Relaxed structures from a DFT study of one triplet O2 molecule in organosilicate glass (SiCOH) with one methyl group to three Si (modelled as Si30C10O55H30)

They can include metastable forms, forms that only their symmetry keeps from distorting, and reference structures, such as a clean host or a free molecule. Many lattices were held, and may come from another functional. Learned potentials proposed many of the starting structures, and made any amorphous part.

A cell of the film with one added O2 (10 C, 30 H, 57 O and 30 Si atoms, net moment 2 μB), relaxed in r2SCAN+rVV10:
127
Lattice="11.9381 -0.1924 -0.2767 -0.1928 12.2302 -0.2485 -0.2786 -0.251 11.684" pbc="T T T"
Si 3.565 7.633 -0.214
C 9.123 9.672 -0.215
O 3.015 9.153 -0.093
O 5.808 3.104 0.027
O 1.28 11.089 -0.003
O 3.336 4.089 0.063
O 2.409 6.571 0.147
H 0.176 1.528 0.184
O 0.762 4.547 0.163
Si 7.426 10.187 0.244
Si 4.254 2.783 0.344
Si 2.204 5.056 0.715
O 10.313 5.107 0.684
H 9.757 9.69 0.674
O 7.721 4.714 0.831
O 4.815 7.373 0.76
O 7.423 11.613 1.049
C 0.606 1.406 1.182
H 1.495 2.038 1.24
O 6.788 9.08 1.251
Si 0.853 11.899 1.328
H 11.827 1.596 1.637
H 11.721 7.719 1.559
H 9.429 2.205 1.652
Si 9.108 4.652 1.674
O 11.545 10.889 1.718
Si 5.763 8.011 1.881
O 4.151 2.477 1.957
H 1.419 8.465 2.239
C 9.439 2.999 2.407
O 6.489 1.424 2.535
O 2.049 11.885 2.46
Si 6.86 -0.137 2.634
C 2.259 5.033 2.554
O 6.583 6.818 2.565
C 0.398 8.361 2.623
O 5.278 11.273 2.608
H 10.417 2.992 2.9
H 2.098 4.021 2.94
H 3.234 5.378 2.919
O 8.969 5.752 2.873
Si 11.657 9.782 2.91
H 1.49 5.688 2.974
O 4.828 8.708 3.009
Si 5.264 2.312 3.107
H 8.683 2.746 3.157
O 5.899 3.737 3.547
H 0.435 7.672 3.475
O 10.147 9.61 3.458
Si 7.758 6.522 3.62
Si 4.836 10.158 3.707
O 7.602 11.853 3.691
Si 2.082 11.427 4.022
O 8.306 7.891 4.251
O 3.368 10.474 4.271
O 0.709 10.624 4.333
O 4.622 1.644 4.436
Si 9.381 8.988 4.726
O 7.133 5.648 4.831
O 5.945 10.193 4.901
Si 6.276 4.301 5.016
H 10.222 5.225 5.141
Si 7.298 11.087 5.086
O 2.421 0.477 5.264
O 8.565 10.172 5.464
Si 3.73 1.296 5.742
O 10.466 8.345 5.715
O 7.207 3.189 5.79
O 4.889 4.604 5.809
C 10.166 5.515 6.195
O 0.715 7.113 6.432
O 7.244 -0.092 6.531
O 3.288 2.644 6.524
H 9.111 5.602 6.472
Si 11.055 7.084 6.533
O 4.615 0.373 6.737
H 10.598 4.703 6.791
O 2.412 5.095 6.807
Si 3.733 4.16 6.867
H 7.426 9.03 7.282
Si 7.401 3.055 7.403
Si 1.883 6.519 7.387
O 3.173 7.509 7.445
Si 6.038 0.384 7.508
O 6.372 1.91 7.942
O 8.876 2.727 7.986
O 6.994 4.517 7.957
O 10.947 7.478 8.115
O 5.604 6.679 8.262
C 7.633 9.378 8.296
H 2.201 9.692 8.329
H 8.494 10.05 8.253
O 4.387 4.316 8.354
Si 4.351 7.676 8.547
O 5.791 11.637 8.537
O 4.839 9.2 8.56
Si 5.741 5.142 8.754
H 1.19 11.052 8.816
O 1.222 6.401 8.879
H 7.922 8.494 8.875
O 0.799 2.05 8.996
Si 6.112 10.109 9.022
O 1.366 3.132 9.078
C 2.028 10.416 9.129
H 2.914 11.05 9.202
H 10.396 0.405 9.464
H 8.644 0.155 9.561
Si 9.142 2.525 9.606
Si -0.021 7.198 9.603
C 9.478 0.752 9.948
H 3.708 1.319 9.953
O 3.769 7.169 9.955
O 10.355 3.488 10.089
O 6.06 5.013 10.33
O 11.107 6.011 10.293
O 7.786 2.977 10.383
O 0.431 8.497 10.447
O 6.165 10.115 10.644
Si 1.554 9.652 10.733
H 9.307 10.08 10.728
H 9.552 0.558 11.023
C 3.492 1.092 11.004
H 2.436 0.826 11.078
Si 10.976 4.61 11.08
H 8.848 8.402 11.069
Si 6.708 3.827 11.238
H 4.092 0.218 11.284

A cell of the film with one added O2 (10 C, 30 H, 57 O and 30 Si atoms, net moment 2 μB), relaxed in r2SCAN+rVV10:
127
Lattice="11.9381 -0.1924 -0.2767 -0.1928 12.2302 -0.2485 -0.2786 -0.251 11.684" pbc="T T T"
Si 3.564 7.652 -0.2
C 9.129 9.712 -0.223
O 3.018 9.175 -0.088
O 5.816 3.083 0.008
O 1.297 11.126 -0.009
O 3.372 4.139 0.072
O 0.782 4.551 0.115
O 2.405 6.6 0.184
Si 7.427 10.205 0.239
H 0.072 1.555 0.326
Si 4.253 2.802 0.326
Si 2.204 5.069 0.713
O 10.334 5.067 0.696
H 9.767 9.739 0.663
O 7.737 4.684 0.828
O 4.824 7.397 0.76
O 7.41 11.632 1.044
H 1.501 2.032 1.248
C 0.603 1.409 1.27
O 6.802 9.096 1.252
Si 0.868 11.894 1.348
H 11.724 7.678 1.591
H 9.455 2.177 1.663
Si 9.119 4.622 1.68
O 11.57 10.853 1.717
O 4.148 2.468 1.933
Si 5.782 8.021 1.879
H -0.028 1.781 2.082
H 1.427 8.424 2.252
C 9.442 2.971 2.418
O 6.611 6.823 2.542
O 2.067 11.862 2.475
Si 6.857 -0.13 2.639
O 6.483 1.43 2.552
C 2.21 5 2.552
C 0.409 8.327 2.646
O 5.279 11.275 2.622
H 10.41 2.973 2.93
H 2.091 3.97 2.903
O 8.974 5.723 2.878
Si 11.673 9.754 2.918
H 3.155 5.383 2.954
H 1.396 5.601 2.969
O 4.855 8.705 3.021
Si 5.246 2.315 3.099
H 8.673 2.713 3.152
O 5.865 3.746 3.541
H 0.451 7.646 3.504
O 10.159 9.594 3.458
Si 7.766 6.511 3.614
Si 4.849 10.154 3.721
O 7.611 11.85 3.687
Si 2.091 11.407 4.038
O 8.324 7.872 4.255
O 3.38 10.458 4.29
O 0.72 10.602 4.343
O 4.59 1.652 4.423
Si 9.393 8.978 4.728
O 7.111 5.65 4.819
O 5.959 10.194 4.913
Si 6.252 4.306 5.01
O 0.407 3.081 5.073
Si 7.314 11.087 5.085
H 10.196 5.215 5.187
O 2.419 0.459 5.281
O 8.577 10.166 5.459
Si 3.727 1.291 5.744
O 10.477 8.346 5.725
O 7.187 3.192 5.778
O 4.871 4.606 5.816
O 0.069 2.667 6.174
C 10.126 5.53 6.233
O 7.265 -0.089 6.53
O 3.289 2.631 6.54
H 9.067 5.65 6.486
O 0.701 7.085 6.454
Si 11.045 7.084 6.556
O 4.633 0.367 6.718
O 2.396 5.072 6.85
Si 3.727 4.15 6.883
H 10.523 4.719 6.856
H 7.416 9.015 7.276
Si 7.396 3.057 7.389
Si 1.87 6.504 7.415
Si 6.05 0.38 7.499
O 3.162 7.492 7.458
O 6.377 1.907 7.936
O 8.877 2.735 7.962
O 6.991 4.518 7.95
O 10.944 7.495 8.135
H 8.489 10.029 8.248
O 5.595 6.673 8.276
C 7.626 9.362 8.291
H 2.193 9.678 8.332
O 4.391 4.303 8.366
O 5.795 11.63 8.525
Si 4.342 7.67 8.557
O 4.831 9.194 8.563
Si 5.743 5.135 8.761
H 1.186 11.046 8.803
O 1.21 6.409 8.91
H 7.91 8.477 8.871
Si 6.108 10.102 9.017
C 2.025 10.415 9.121
H 2.913 11.048 9.18
H 8.721 0.154 9.494
H 10.467 0.451 9.452
Si 9.155 2.537 9.58
Si -0.029 7.217 9.628
C 9.526 0.769 9.912
H 3.652 1.397 9.911
O 3.756 7.171 9.967
O 10.356 3.518 10.056
O 6.074 5.003 10.333
O 11.093 6.041 10.327
O 7.797 2.963 10.368
O 0.427 8.519 10.465
O 6.164 10.118 10.639
Si 1.557 9.673 10.738
H 9.301 10.124 10.716
H 9.573 0.565 10.987
H 2.373 0.92 11.036
C 3.437 1.15 10.958
Si 10.982 4.614 11.072
H 8.867 8.441 11.06
H 4.008 0.25 11.212
Si 6.721 3.807 11.231

A cell of the film with one added O2 (10 C, 30 H, 57 O and 30 Si atoms, net moment 2 μB), relaxed in r2SCAN+rVV10:
127
Lattice="11.9381 -0.1924 -0.2767 -0.1928 12.2302 -0.2485 -0.2786 -0.251 11.684" pbc="T T T"
Si 3.57 7.65 -0.189
C 9.138 9.71 -0.211
O 3.022 9.172 -0.079
O 5.824 3.073 0.006
O 1.301 11.122 0.001
O 3.383 4.136 0.078
O 0.792 4.544 0.124
O 2.413 6.596 0.192
H 0.087 1.548 0.318
Si 4.262 2.797 0.332
Si 7.437 10.209 0.251
Si 2.214 5.065 0.72
O 10.341 5.054 0.7
H 9.774 9.728 0.677
O 7.746 4.66 0.844
O 4.827 7.398 0.776
O 7.424 11.634 1.058
C 0.606 1.408 1.269
H 1.5 2.035 1.258
O 6.807 9.099 1.26
Si 0.873 11.895 1.356
H 11.733 7.683 1.607
H 9.484 2.171 1.708
Si 9.131 4.614 1.693
O 11.576 10.857 1.73
O 4.161 2.468 1.939
Si 5.788 8.025 1.891
H -0.039 1.777 2.072
H 1.434 8.43 2.275
C 9.463 2.974 2.454
O 2.072 11.868 2.483
O 6.497 1.435 2.563
C 2.219 4.999 2.559
O 6.619 6.826 2.552
O 5.29 11.28 2.632
Si 6.869 -0.126 2.651
C 0.414 8.333 2.664
H 2.081 3.973 2.915
O 8.984 5.728 2.879
Si 11.68 9.762 2.933
H 10.428 2.986 2.972
H 3.171 5.367 2.96
H 1.416 5.617 2.971
O 4.864 8.711 3.034
Si 5.257 2.318 3.108
H 8.692 2.72 3.188
O 5.873 3.751 3.549
H 0.454 7.653 3.523
O 10.166 9.605 3.475
Si 7.778 6.514 3.62
Si 4.857 10.161 3.731
O 7.62 11.852 3.7
Si 2.099 11.415 4.048
O 8.336 7.874 4.262
O 3.388 10.466 4.298
O 4.6 1.655 4.431
O 0.728 10.61 4.356
Si 9.4 8.981 4.742
O 7.127 5.651 4.826
O 5.965 10.201 4.926
Si 6.263 4.31 5.018
Si 7.322 11.091 5.098
O 10.738 0.597 5.197
H 10.213 5.232 5.174
O 2.426 0.468 5.289
O 8.581 10.166 5.474
O 10.485 8.348 5.737
Si 3.736 1.297 5.752
O 7.194 3.193 5.785
O 4.883 4.614 5.825
C 10.152 5.528 6.227
O 11.029 0.403 6.37
O 7.276 -0.084 6.542
O 3.302 2.639 6.548
H 9.096 5.631 6.494
O 0.718 7.099 6.466
Si 11.059 7.086 6.564
O 4.642 0.372 6.726
H 10.567 4.71 6.829
Si 3.74 4.157 6.893
O 2.409 5.08 6.859
H 7.428 9.022 7.289
Si 7.406 3.059 7.396
Si 1.885 6.512 7.426
Si 6.058 0.385 7.509
O 3.179 7.496 7.471
O 6.385 1.912 7.946
O 8.887 2.733 7.965
O 7.005 4.52 7.957
O 10.951 7.489 8.144
O 5.612 6.677 8.293
C 7.637 9.369 8.304
H 2.201 9.673 8.343
H 8.501 10.036 8.261
O 4.405 4.309 8.375
O 5.802 11.634 8.535
Si 4.357 7.671 8.573
O 4.844 9.196 8.579
Si 5.759 5.136 8.773
H 1.184 11.036 8.808
O 1.222 6.412 8.92
H 7.92 8.484 8.884
Si 6.118 10.108 9.029
C 2.026 10.411 9.13
H 2.91 11.049 9.19
H 10.468 0.44 9.422
H 8.722 0.15 9.499
Si 9.169 2.53 9.582
Si -0.022 7.213 9.638
C 9.539 0.76 9.903
H 3.653 1.387 9.921
O 3.771 7.17 9.981
O 10.371 3.508 10.06
O 6.093 4.997 10.344
O 11.102 6.033 10.334
O 7.812 2.954 10.374
O 0.429 8.515 10.478
Si 1.56 9.669 10.747
O 6.175 10.127 10.651
H 9.314 10.125 10.734
H 9.606 0.552 10.976
C 3.44 1.143 10.969
H 2.376 0.915 11.051
Si 10.992 4.605 11.078
H 8.871 8.442 11.066
H 4.01 0.242 11.224
Si 6.734 3.796 11.238

A cell of the film with one added O2 (10 C, 30 H, 57 O and 30 Si atoms, net moment 2 μB), relaxed in r2SCAN+rVV10:
127
Lattice="11.9381 -0.1924 -0.2767 -0.1928 12.2302 -0.2485 -0.2786 -0.251 11.684" pbc="T T T"
C 9.275 9.934 -0.175
H 9.839 10.867 -0.24
Si 3.62 7.663 -0.125
O 3.062 9.18 0.016
O 1.335 11.128 0.049
O 5.858 2.988 0.079
O 3.432 4.124 0.141
O 0.84 4.546 0.2
O 2.498 6.592 0.313
Si 7.524 10.27 0.271
H 0.131 1.546 0.355
Si 4.281 2.763 0.387
H 9.752 9.329 0.601
O 4.952 7.444 0.743
O 10.362 5.027 0.754
Si 2.269 5.052 0.799
O 7.757 4.617 0.901
O 7.426 11.7 1.063
C 0.635 1.408 1.315
H 1.527 2.039 1.317
O 6.928 9.143 1.287
Si 0.906 11.896 1.405
Si 9.149 4.58 1.743
H 9.502 2.135 1.752
O 11.61 10.858 1.778
H -0.173 7.871 1.868
Si 5.891 8.063 1.883
O 4.162 2.432 1.993
H -0.024 1.776 2.106
H 1.469 8.415 2.257
C 9.485 2.939 2.497
O 2.106 11.867 2.53
O 6.523 1.464 2.629
C 2.268 4.958 2.638
O 6.706 6.859 2.552
Si 6.891 -0.097 2.677
C 0.451 8.316 2.651
O 5.315 11.305 2.656
O 9.008 5.686 2.938
H 10.451 2.951 3.014
H 2.109 3.932 2.983
H 3.224 5.306 3.046
O 4.934 8.728 3.012
H 1.475 5.587 3.055
Si 5.26 2.317 3.164
H 8.714 2.687 3.233
Si -0.218 9.927 3.23
H 0.491 7.624 3.5
O 10.215 9.557 3.508
O 5.85 3.761 3.6
Si 7.814 6.509 3.659
Si 4.9 10.163 3.737
O 7.658 11.857 3.71
Si 2.136 11.386 4.085
O 8.392 7.848 4.328
O 3.43 10.44 4.317
O 0.775 10.561 4.383
O 4.616 1.641 4.484
Si 9.442 8.975 4.788
O 7.108 5.668 4.851
O 6.008 10.196 4.931
Si 6.257 4.322 5.062
Si 7.357 11.096 5.107
O 2.453 0.427 5.341
H 10.183 5.262 5.251
O 8.623 10.181 5.481
Si 3.748 1.279 5.801
O 7.203 3.218 5.832
O 10.508 8.378 5.826
O 4.882 4.617 5.879
C 10.132 5.56 6.304
O 0.721 7.098 6.525
O 7.295 -0.083 6.551
O 3.297 2.625 6.579
H 9.079 5.684 6.576
Si 11.068 7.1 6.64
O 4.661 0.368 6.78
Si 3.73 4.144 6.93
H 10.532 4.735 6.905
O 2.402 5.069 6.889
H 7.398 9.057 7.228
Si 7.42 3.068 7.441
Si 6.09 0.375 7.538
Si 1.896 6.502 7.468
O 3.198 7.478 7.504
O 6.423 1.897 7.983
O 8.91 2.77 8.005
O 6.988 4.508 8.027
O 10.976 7.487 8.227
H 8.522 9.997 8.219
C 7.644 9.348 8.252
O 4.38 4.283 8.419
O 5.606 6.648 8.392
H 2.244 9.667 8.406
Si 4.358 7.662 8.624
O 4.871 9.178 8.628
O 5.842 11.616 8.557
Si 5.731 5.097 8.845
H 7.916 8.427 8.774
H 1.261 11.049 8.884
O 1.245 6.394 8.966
Si 6.16 10.087 9.041
C 2.095 10.406 9.196
H 2.991 11.027 9.246
H 8.796 0.163 9.525
H 10.539 0.483 9.479
Si 9.205 2.557 9.619
Si 0.026 7.211 9.704
C 9.594 0.792 9.936
H 3.677 1.37 9.968
O 3.72 7.191 10.018
O 10.41 3.535 10.1
O 8.414 6.46 10.063
O 7.844 2.954 10.421
O 6.028 4.911 10.418
O 11.18 6.044 10.436
O 0.494 8.514 10.529
H 9.105 9.157 10.559
O 6.269 10.109 10.659
Si 1.616 9.671 10.813
H 9.644 0.598 11.012
C 3.435 1.131 11.011
H 2.364 0.931 11.07
Si 11.039 4.604 11.146
O 8.059 6.887 11.155
H 3.975 0.214 11.275
Si 6.739 3.742 11.301

A cell of the film with one added O2 (10 C, 30 H, 57 O and 30 Si atoms, net moment 2 μB), relaxed in r2SCAN+rVV10:
127
Lattice="11.9381 -0.1924 -0.2767 -0.1928 12.2302 -0.2485 -0.2786 -0.251 11.684" pbc="T T T"
C 9.116 9.789 -0.277
O 3 9.245 -0.137
O 1.282 11.198 -0.06
O 5.804 3.15 -0.045
O 3.363 4.214 0.024
O 0.772 4.619 0.041
O 2.391 6.671 0.149
Si 7.414 10.282 0.188
H 0.06 1.626 0.267
Si 4.24 2.873 0.271
O 10.331 5.126 0.649
H 9.753 9.812 0.609
Si 2.185 5.135 0.66
O 4.813 7.472 0.706
O 7.734 4.742 0.769
O 7.397 11.708 0.994
C 0.59 1.483 1.211
H 1.49 2.103 1.185
O 6.792 9.171 1.2
Si 0.852 11.968 1.295
H 11.715 7.75 1.541
H 9.446 2.239 1.63
Si 9.111 4.684 1.63
O 11.555 10.928 1.666
Si 5.77 8.095 1.825
O 4.134 2.534 1.877
H -0.039 1.862 2.023
H 1.416 8.504 2.199
C 9.43 3.038 2.379
O 2.05 11.938 2.423
O 6.471 1.504 2.505
C 2.163 5.048 2.498
O 6.599 6.893 2.483
Si 6.844 -0.056 2.589
C 0.398 8.403 2.594
O 5.265 11.349 2.571
H 2.035 4.015 2.839
O 8.958 5.79 2.823
H 10.395 3.042 2.898
H 3.1 5.426 2.922
H 1.342 5.647 2.904
Si 11.658 9.828 2.865
Si 5.229 2.388 3.046
O 4.843 8.778 2.968
H 8.657 2.786 3.112
O 10.144 9.665 3.406
O 5.842 3.822 3.485
H 0.446 7.723 3.453
Si 7.752 6.581 3.557
O 7.597 11.922 3.638
Si 4.834 10.227 3.668
Si 2.076 11.479 3.986
O 8.311 7.942 4.197
O 3.364 10.529 4.235
O 0.704 10.675 4.291
O 4.573 1.727 4.37
Si 9.377 9.047 4.674
O 7.092 5.724 4.763
O 5.943 10.266 4.862
Si 6.231 4.381 4.954
Si 7.299 11.157 5.034
O 0.3 3.094 5.15
H 10.191 5.274 5.144
O 2.404 0.53 5.23
O 8.561 10.234 5.407
Si 3.711 1.363 5.691
O 7.165 3.265 5.719
O 10.461 8.414 5.671
O 4.85 4.68 5.762
C 10.106 5.601 6.186
O 0.021 2.718 6.281
H 9.045 5.729 6.421
O 0.684 7.156 6.406
O 7.252 -0.02 6.48
O 3.272 2.703 6.489
Si 11.027 7.154 6.506
O 4.619 0.439 6.663
Si 3.71 4.222 6.833
H 10.491 4.796 6.824
O 2.378 5.143 6.804
H 7.395 9.086 7.225
Si 7.378 3.131 7.329
Si 6.035 0.451 7.446
Si 1.852 6.576 7.368
O 3.145 7.563 7.41
O 6.363 1.979 7.879
O 8.861 2.812 7.896
O 6.973 4.591 7.891
O 10.925 7.568 8.083
O 5.577 6.744 8.23
C 7.606 9.431 8.24
H 8.472 10.095 8.197
O 4.376 4.372 8.314
H 2.175 9.751 8.281
Si 4.323 7.74 8.512
O 4.814 9.263 8.52
O 5.776 11.701 8.473
Si 5.728 5.204 8.709
H 7.887 8.544 8.819
H 1.177 11.125 8.755
O 1.19 6.481 8.862
Si 6.09 10.174 8.967
C 2.013 10.488 9.072
H 2.904 11.116 9.131
H 10.472 0.543 9.347
H 8.73 0.224 9.416
Si 9.143 2.611 9.513
Si -0.049 7.292 9.579
C 9.535 0.844 9.827
H 3.636 1.476 9.853
O 3.734 7.237 9.919
O 10.335 3.601 9.992
O 7.783 3.021 10.307
O 6.066 5.067 10.279
O 11.073 6.119 10.281
O 0.409 8.594 10.413
O 6.149 10.195 10.589
Si 1.542 9.745 10.687
H 9.287 10.204 10.664
H 9.602 0.631 10.899
C 3.42 1.227 10.898
H 2.355 1 10.975
Si 10.968 4.686 11.015
H 8.852 8.52 11.002
H 3.987 0.323 11.15
Si 6.712 3.869 11.174
Si 3.268 7.471 11.437

A cell of the film (10 C, 30 H, 55 O and 30 Si atoms), relaxed in r2SCAN+rVV10:
125
Lattice="11.9381 -0.1924 -0.2767 -0.1928 12.2302 -0.2485 -0.2786 -0.251 11.684" pbc="T T T"
Si 3.572 7.649 -0.201
C 9.137 9.704 -0.223
O 3.027 9.171 -0.092
O 5.816 3.084 0.008
O 1.298 11.115 -0.009
O 3.369 4.13 0.077
O 0.782 4.554 0.125
H 0.158 1.554 0.241
O 2.413 6.597 0.184
Si 7.439 10.207 0.244
Si 4.256 2.797 0.332
Si 2.207 5.069 0.717
O 10.329 5.076 0.684
H 9.774 9.719 0.663
O 7.734 4.684 0.832
O 4.832 7.396 0.76
O 7.432 11.632 1.052
C 0.608 1.412 1.226
H 1.496 2.047 1.282
O 6.81 9.097 1.253
Si 0.868 11.901 1.336
H 11.696 7.694 1.592
H 11.842 1.583 1.704
H 9.471 2.188 1.663
Si 9.121 4.629 1.676
O 11.566 10.874 1.714
O 4.156 2.467 1.94
Si 5.787 8.025 1.879
H 1.405 8.441 2.221
C 9.452 2.981 2.418
O 6.497 1.435 2.548
O 6.613 6.828 2.549
O 2.065 11.879 2.466
Si 6.87 -0.126 2.64
C 2.22 5.012 2.556
C 0.394 8.345 2.634
O 5.289 11.28 2.615
H 10.418 2.987 2.935
H 2.078 3.99 2.921
H 3.177 5.377 2.948
O 8.98 5.734 2.87
Si 11.669 9.773 2.914
H 1.425 5.639 2.97
O 4.857 8.713 3.016
Si 5.26 2.316 3.102
H 8.682 2.719 3.15
O 5.877 3.749 3.541
H 0.452 7.665 3.493
O 10.156 9.617 3.462
Si 7.775 6.518 3.613
Si 4.851 10.163 3.713
O 7.614 11.858 3.695
Si 2.094 11.421 4.028
O 8.335 7.879 4.253
O 3.381 10.47 4.276
O 0.723 10.615 4.335
O 4.612 1.649 4.428
Si 9.396 8.99 4.73
O 7.128 5.652 4.819
O 5.956 10.202 4.911
Si 6.264 4.31 5.01
Si 7.311 11.092 5.09
H 10.2 5.245 5.165
O 2.426 0.472 5.271
O 8.573 10.17 5.466
Si 3.733 1.298 5.742
O 10.486 8.361 5.723
O 7.194 3.194 5.781
O 4.883 4.617 5.811
C 10.147 5.541 6.218
O 0.716 7.107 6.449
O 7.26 -0.086 6.535
O 3.295 2.644 6.528
H 9.092 5.646 6.492
Si 11.057 7.098 6.549
O 4.627 0.375 6.729
H 10.564 4.724 6.818
O 2.407 5.087 6.836
Si 3.735 4.162 6.875
H 7.417 9.026 7.282
Si 7.4 3.06 7.392
Si 1.882 6.517 7.408
Si 6.047 0.387 7.505
O 3.175 7.503 7.458
O 6.377 1.914 7.939
O 8.879 2.734 7.966
O 6.998 4.522 7.951
O 10.953 7.502 8.129
O 5.606 6.68 8.278
C 7.628 9.371 8.297
H 2.199 9.673 8.331
H 8.493 10.037 8.253
O 4.396 4.313 8.36
O 5.793 11.637 8.533
Si 4.351 7.674 8.561
O 4.837 9.199 8.578
Si 5.749 5.14 8.76
H 1.176 11.029 8.798
O 1.219 6.411 8.901
H 7.911 8.485 8.875
Si 6.112 10.111 9.025
C 2.023 10.41 9.119
H 2.903 11.054 9.176
H 10.451 0.438 9.437
H 8.704 0.153 9.515
Si 9.158 2.533 9.584
Si -0.022 7.215 9.621
C 9.522 0.764 9.915
H 3.651 1.383 9.922
O 3.764 7.165 9.967
O 10.364 3.507 10.059
O 6.077 5.003 10.332
O 11.098 6.033 10.311
O 7.802 2.965 10.373
O 0.433 8.511 10.467
O 6.173 10.13 10.646
Si 1.562 9.666 10.736
H 9.315 10.12 10.722
H 9.59 0.563 10.989
C 3.444 1.139 10.971
H 2.383 0.901 11.056
Si 10.985 4.613 11.068
H 8.866 8.437 11.052
H 4.023 0.243 11.224
Si 6.722 3.808 11.232

A cell of the film with one added O2 (10 C, 30 H, 57 O and 30 Si atoms, net moment 2 μB), relaxed in r2SCAN+rVV10:
127
Lattice="12.0068 0.1741 -0.2064 0.1736 11.9403 -0.0098 -0.2065 -0.0116 12.2432" pbc="T T T"
O 8.933 1.986 -0.004
C 11.222 0.302 0.111
H 2.817 0.503 0.051
H 2.764 9.457 0.076
O 6.755 3.472 0.24
O 8.792 8.691 0.17
O 8.708 11.319 0.248
H 11.872 1.15 0.343
Si 8.348 3.429 0.438
O 6.493 9.993 0.367
Si 3.106 4.956 0.498
H 11.806 11.347 0.581
Si 9.503 0.616 0.658
Si 8.044 9.966 0.825
Si 5.042 9.544 0.93
O 3.536 6.267 1.329
O 2.471 3.889 1.538
O 5.296 8.141 1.717
O 8.697 3.723 1.976
O 4.577 10.628 2.061
O 9.415 0.764 2.282
H 1.637 0.941 2.298
O 4.377 2.264 2.315
Si 4.524 6.918 2.416
O 8.213 9.866 2.436
O 6.814 1.238 2.752
Si 2.947 2.947 2.765
O 5.633 5.844 2.906
H 11.593 9.002 2.982
C 1.674 1.67 3.114
H 0.676 2.103 3.226
Si 8.302 1.033 3.416
Si 5.383 1.617 3.407
H 11.295 4.143 3.377
Si 8.873 3.857 3.58
H 0.527 10.286 3.557
H 10.478 5.681 3.653
O 3.662 7.438 3.68
C 11.776 9.77 3.74
Si 4.795 10.724 3.662
C 10.494 4.625 3.948
H 10.851 10.337 3.881
H 1.916 1.133 4.037
Si 7.816 10.189 3.969
O 4.641 0.337 4.063
O 3.283 3.829 4.118
O 6.207 10.068 4.119
O 8.718 2.358 4.229
O 7.653 4.713 4.181
Si 6.395 5.678 4.329
O 3.59 9.979 4.432
O 8.365 11.669 4.364
O 5.567 2.649 4.639
O 6.945 7.098 4.824
H 11.081 2.111 4.9
Si 3.369 8.438 4.914
H 10.751 4.581 5.008
O 8.487 9.167 5.022
H 11.82 0.51 5.061
Si 4.487 3.721 5.216
O 5.304 5.106 5.395
O 1.851 8.267 5.391
Si 0.344 8.854 5.524
C 11.228 1.271 5.578
H 10.249 0.839 5.804
O 11.437 7.751 5.75
Si 7.826 7.946 5.867
O 4.368 8.121 6.128
O 9.016 7.091 6.538
O 3.921 3.272 6.654
O 0.315 9.993 6.697
Si 10.585 7.058 6.925
O 1.545 2.218 6.964
O 6.837 8.469 7.022
O 3.668 0.649 7.076
O 6.867 0.794 7.124
O 11.017 5.503 7.132
Si 0.079 1.598 7.315
Si 3.087 2.133 7.429
Si 5.261 8.651 7.375
O 7.975 0.448 7.513
O 5.05 10.26 7.57
O 11.282 2.944 7.919
O 2.508 10.527 8.07
Si 0.894 10.631 8.064
Si 3.934 11.302 8.056
O 0.275 0.248 8.243
O 10.828 7.885 8.296
Si 11.161 4.48 8.392
H 4.824 6.614 8.605
H 8.264 9.329 8.692
C 4.761 7.679 8.847
O 3.212 2.342 9.031
H 5.285 4.334 9.024
H 3.717 7.899 9.098
O 9.852 4.672 9.344
O 0.344 9.762 9.315
H 6.901 3.732 9.411
O 0.463 4.754 9.465
Si 11.648 8.548 9.531
O 4.278 11.864 9.543
H 5.38 7.866 9.729
C 8.037 9.525 9.74
C 6.053 4.307 9.804
H 6.957 9.433 9.877
H 6.401 5.328 9.988
H 8.297 10.567 9.958
O 0.749 7.296 10.244
Si 3.658 1.338 10.259
O 8.838 6.849 10.525
Si 0.548 5.758 10.746
O 10.593 8.837 10.716
Si 9.643 5.465 10.754
H 1.456 0.499 10.944
Si 9.008 8.441 10.855
O 4.928 1.991 11.017
H 3.644 10.161 11.113
Si 5.407 3.517 11.334
O 11.135 5.802 11.33
H 11.216 12.069 11.261
C 2.267 1.058 11.421
H 3.624 8.409 11.375
O 1.764 5.358 11.688
H 1.859 2.011 11.777
O 8.836 4.55 11.776
O 4.144 4.342 11.935
C 3.555 9.38 11.873
